Relaxed surfaces of ZrTe4 (P21/m)

Miller indices refer to the conventional cell with roughly a = 11.8 Å, b = 4.0 Å, c = 14.0 Å, beta = 98.8°. A slab's termination, or an adsorbate's site, needn't be the most stable one. Unless it was free, the lattice is the bulk crystal's, which may come from another functional.

A (101) slab (32 Te and 8 Zr atoms), relaxed in r2SCAN+rVV10 with the first 16 atoms held:
40
Lattice="4.0111 0 0 0 19.694 0 0 0 30.0412" pbc="T T F"
Te 1.003 1.013 11.808
Te 3.008 18.063 11.988
Zr 1.003 4.078 12.148
Zr 1.003 13.409 12.618
Te 3.008 5.945 13.284
Te 3.008 3.367 14.243
Te 3.008 12.006 14.291
Te 3.008 14.738 14.351
Te 1.003 17.497 15.69
Te 1.003 0.536 15.75
Te 1.003 9.175 15.798
Te 1.003 6.597 16.757
Zr 3.008 18.826 17.423
Zr 3.008 8.463 17.893
Te 1.003 14.172 18.053
Te 3.008 11.528 18.234
Te 1.003 12.042 7.488
Te 1.003 9.31 7.561
Te 1.003 1.213 7.672
Te 1.003 18.293 8.509
Zr 3.008 10.722 9.223
Zr 3.008 0.426 9.711
Te 1.003 6.143 9.891
Te 3.008 3.494 10.035
Te 3.008 13.545 10.427
Te 3.008 8.089 10.722
Te 1.003 16.104 11.178
Te 1.003 10.613 11.41
Te 3.008 1.928 18.632
Te 3.008 16.131 18.863
Te 1.003 4.453 19.319
Te 1.003 18.691 19.614
Te 1.003 9.047 20.007
Te 3.008 6.398 20.15
Zr 1.003 12.115 20.33
Zr 1.003 1.819 20.818
Te 3.008 13.943 21.532
Te 3.008 11.328 22.369
Te 3.008 3.232 22.48
Te 3.008 0.499 22.553

A (201) slab (48 Te and 12 Zr atoms), relaxed in r2SCAN+rVV10 with the first 38 atoms held:
60
Lattice="4.0111 0 0 0 32.3821 0 0 0 32.931" pbc="T T F"
Te 3.008 9.651 12.212
Zr 3.008 24.25 12.327
Te 1.003 1.165 12.481
Te 3.008 6.914 12.488
Te 1.003 20.008 12.755
Te 1.003 3.794 13.23
Te 3.008 27.129 13.432
Zr 1.003 17.041 13.456
Te 1.003 29.733 13.926
Te 3.008 21.703 14.023
Zr 3.008 2.013 14.494
Te 1.003 24.307 14.518
Te 3.008 15.26 14.719
Te 3.008 31.427 15.195
Te 1.003 12.14 15.462
Te 3.008 17.889 15.469
Zr 1.003 27.186 15.622
Te 1.003 9.403 15.738
Te 3.008 4.418 16.367
Te 1.003 1.307 16.564
Te 3.008 28.704 17.193
Zr 3.008 10.921 17.309
Te 1.003 20.219 17.462
Te 3.008 25.968 17.469
Te 1.003 6.68 17.736
Te 1.003 22.847 18.212
Zr 1.003 3.712 18.438
Te 3.008 13.801 18.413
Te 1.003 16.404 18.908
Te 3.008 8.375 19.005
Te 1.003 10.978 19.499
Zr 3.008 21.066 19.475
Te 3.008 1.931 19.701
Te 3.008 18.099 20.176
Te 3.008 4.56 20.45
Te 1.003 31.193 20.443
Zr 1.003 13.857 20.604
Te 1.003 28.456 20.719
Te 1.003 14.333 7.539
Te 1.003 16.989 8.174
Te 3.008 7.951 8.545
Te 1.003 10.616 8.962
Zr 3.008 15.266 9.515
Te 3.008 12.313 10.246
Te 1.003 25.523 10.553
Zr 1.003 8.18 10.653
Te 1.003 22.78 10.714
Te 3.008 17.718 11.372
Te 1.003 14.617 11.597
Te 3.008 23.49 21.334
Te 1.003 20.389 21.559
Te 3.008 15.327 22.217
Zr 3.008 29.928 22.278
Te 3.008 12.584 22.378
Te 1.003 25.795 22.685
Zr 1.003 22.841 23.416
Te 3.008 27.491 23.969
Te 1.003 30.156 24.386
Te 3.008 21.118 24.757
Te 3.008 23.774 25.392
